Relaxed structures: C2/c V2Se9(110) on I4/mmm SnF4(001)

1 cell of V2Se9(110) on 4 of SnF4(001), with [1-10] along [100]; the film is strained by +3.0% and −3.8% in the plane and −0.1% along its normal. The learned potential PET-MAD placed the film on the substrate, for up to three pairs of terminations. DFT then relaxed up to 6 Å on each side of the interface, with the rest of the substrate held and the rest of the film rigid, and the same atoms of each slab alone.

The interface (80 F, 54 Se, 20 Sn and 12 V atoms), relaxed in r2SCAN+rVV10:
166
Lattice="8.1294 0 0 0 8.1294 0 0 0 57.6" pbc="T T F"
F 4.053 0 6.688
F 8.118 0 6.688
F 4.053 4.065 6.688
F 8.118 4.065 6.688
F 4.063 2.03 8.55
F 8.128 2.03 8.55
F 2.028 4.061 8.55
Sn 4.061 4.061 8.565
F 6.093 4.061 8.55
Sn 8.126 4.061 8.565
F 4.063 6.095 8.55
F 8.128 6.095 8.55
F 2.028 8.126 8.55
Sn 4.061 8.126 8.565
F 6.093 8.126 8.55
Sn 8.126 8.126 8.565
F 4.061 0.003 10.455
F 8.125 0.003 10.455
F 4.061 4.067 10.455
F 8.125 4.067 10.455
F 2.03 2.034 10.588
F 6.095 2.034 10.588
F 2.03 6.099 10.588
F 6.095 6.099 10.588
F 2.032 0 12.48
F 6.097 0 12.48
F 0 2.032 12.48
Sn 2.032 2.032 12.48
F 4.065 2.032 12.48
Sn 6.097 2.032 12.48
F 2.032 4.065 12.48
F 6.097 4.065 12.48
F 0 6.097 12.48
Sn 2.032 6.097 12.48
F 4.065 6.097 12.48
Sn 6.097 6.097 12.48
F 0 0 14.382
F 4.065 0 14.382
F 2.032 2.032 14.38
F 6.097 2.032 14.38
F 0 4.065 14.382
F 4.065 4.065 14.382
F 2.032 6.097 14.38
F 6.097 6.097 14.38
Sn 0 0 16.283
F 2.032 0 16.283
Sn 4.065 0 16.283
F 6.097 0 16.283
F 0 2.032 16.283
F 4.065 2.032 16.283
Sn 0 4.065 16.283
F 2.032 4.065 16.283
Sn 4.065 4.065 16.283
F 6.097 4.065 16.283
F 0 6.097 16.283
F 4.065 6.097 16.283
F 0 0 18.183
F 4.065 0 18.183
F 2.032 2.032 18.186
F 6.097 2.032 18.186
F 0 4.065 18.183
F 4.065 4.065 18.183
F 2.032 6.097 18.186
F 6.097 6.097 18.186
F 2.032 0 20.086
F 6.097 0 20.086
F 0 2.032 20.086
Sn 2.032 2.032 20.086
F 4.065 2.032 20.086
Sn 6.097 2.032 20.086
F 2.032 4.065 20.086
F 6.097 4.065 20.086
F 0 6.097 20.086
Sn 2.032 6.097 20.086
F 4.065 6.097 20.086
Sn 6.097 6.097 20.086
F 1.997 2.015 21.981
F 6.053 2.045 21.974
F 8.108 3.927 21.988
F 3.961 3.98 22.035
F 2.015 6.037 21.976
F 6.051 6.06 21.978
F 3.887 8.105 21.985
F 8.014 8.075 22.134
F 5.82 0.191 23.837
F 5.992 3.887 23.909
Sn 8.034 3.902 23.877
Sn 3.965 3.986 23.92
F 8.032 5.887 23.896
F 4.061 6.015 23.926
Sn 3.848 8.058 23.878
F 1.874 7.876 23.993
Sn 7.903 7.986 24.044
F 0.025 1.927 24.079
F 3.777 1.969 24.071
F 1.942 4.046 24.076
F 7.886 3.967 25.781
F 4.08 4.054 25.813
F 3.91 7.924 25.782
F 1.318 0.731 26.41
Se 6.923 7.165 26.474
Se 1.78 5.813 27.253
Se 6.527 0.963 27.649
V 0.619 8.085 27.848
Se 0.381 4.578 28.699
Se 2.833 0.082 29.069
Se 3.683 3.634 29.121
Se 4.824 5.624 29.237
Se 1.018 1.392 29.761
V 2.371 5.668 29.784
Se 8.098 6.637 29.858
Se 5.661 0.916 31.292
Se 6.568 3.346 31.326
V 4.254 4.517 31.417
Se 1.786 4.51 31.945
Se 2.868 6.529 32.09
Se 3.779 2.012 32.177
Se 6.261 5.718 32.366
Se 0.234 1.025 33.449
V 6.025 2.059 33.521
Se 5.028 4.485 33.937
Se 5.222 8.06 34.577
Se 8.043 2.961 34.661
Se 0.105 6.537 35.31
V 7.239 0.836 35.72
Se 4.899 1.867 35.79
Se 7.018 5.293 36.888
Se 1.367 0.837 37.044
Se 2.234 4.356 37.174
Se 3.349 6.355 37.264
V 0.905 6.45 37.828
Se 6.727 7.653 37.919
Se 7.628 1.934 37.955
Se 4.18 1.627 39.319
Se 5.096 4.021 39.362
V 2.794 5.236 39.461
Se 0.348 5.324 40.028
Se 1.454 7.325 40.121
Se 2.319 2.713 40.245
Se 4.8 6.394 40.413
Se 6.914 1.677 41.492
V 4.576 2.711 41.564
Se 3.579 5.137 41.98
Se 3.772 0.583 42.62
Se 6.593 3.614 42.704
Se 6.785 7.189 43.353
V 5.789 1.488 43.763
Se 3.45 2.519 43.833
Se 5.568 5.945 44.931
Se 8.047 1.489 45.087
Se 0.774 5.044 45.311
Se 1.867 7.061 45.261
Se 5.265 0.233 45.945
V 7.559 7.142 45.869
Se 6.205 2.585 46.037
Se 3.775 4.769 47.11
V 1.364 6.055 47.516
Se 2.201 1.784 47.961
Se 6.982 6.021 48.038
Se 8.099 8.035 48.156
Se 3.372 7.465 48.386
Se 0.817 3.655 48.66
V 3.224 3.766 49.059
Se 5.042 2.244 49.573
Se 2.242 6.057 49.897
Se 4.838 4.17 50.81

The strained slab of C2/c V2Se9(110) alone (54 Se and 12 V atoms), relaxed in r2SCAN+rVV10:
66
Lattice="8.1294 0 0 0 8.1294 0 0 0 38.4" pbc="T T F"
Se 6.793 7.272 7.088
Se 1.232 5.505 7.919
Se 6.53 1.089 8.286
V 0.267 7.764 8.801
Se 2.679 7.894 9.189
Se 0.062 4.107 9.42
Se 3.459 3.563 9.672
Se 1.241 1.667 9.812
Se 4.593 5.575 9.868
V 2.021 5.541 10.291
Se 7.843 6.796 10.778
Se 5.385 0.815 11.81
Se 6.317 3.201 11.898
V 4.037 4.421 11.987
Se 1.584 4.482 12.521
Se 2.682 6.507 12.558
Se 3.499 1.906 12.695
Se 6.038 5.598 12.973
Se 8.082 0.881 13.989
V 5.744 1.916 14.061
Se 4.747 4.341 14.477
Se 4.941 7.917 15.117
Se 7.761 2.818 15.2
Se 7.954 6.394 15.85
V 6.958 0.693 16.26
Se 4.618 1.723 16.329
Se 6.737 5.149 17.427
Se 1.086 0.693 17.584
Se 1.953 4.213 17.714
Se 3.068 6.212 17.804
V 0.624 6.307 18.368
Se 7.347 1.79 18.494
Se 6.446 7.51 18.458
Se 3.899 1.483 19.859
Se 4.814 3.877 19.902
V 2.513 5.092 20
Se 0.067 5.181 20.568
Se 1.173 7.182 20.661
Se 2.038 2.569 20.784
Se 4.519 6.25 20.953
Se 6.633 1.534 22.032
V 4.295 2.568 22.104
Se 3.297 4.993 22.52
Se 3.491 0.44 23.16
Se 6.312 3.47 23.243
Se 6.504 7.046 23.893
V 5.508 1.345 24.303
Se 3.169 2.375 24.372
Se 5.287 5.801 25.47
Se 7.766 1.345 25.627
Se 1.586 6.917 25.801
Se 0.493 4.901 25.851
V 7.278 6.999 26.409
Se 4.984 0.089 26.485
Se 5.924 2.441 26.576
Se 3.494 4.625 27.649
V 1.083 5.911 28.056
Se 1.92 1.641 28.501
Se 6.701 5.877 28.578
Se 7.818 7.892 28.696
Se 3.091 7.321 28.926
Se 0.536 3.511 29.2
V 2.943 3.622 29.599
Se 4.761 2.1 30.113
Se 1.961 5.914 30.436
Se 4.557 4.027 31.349
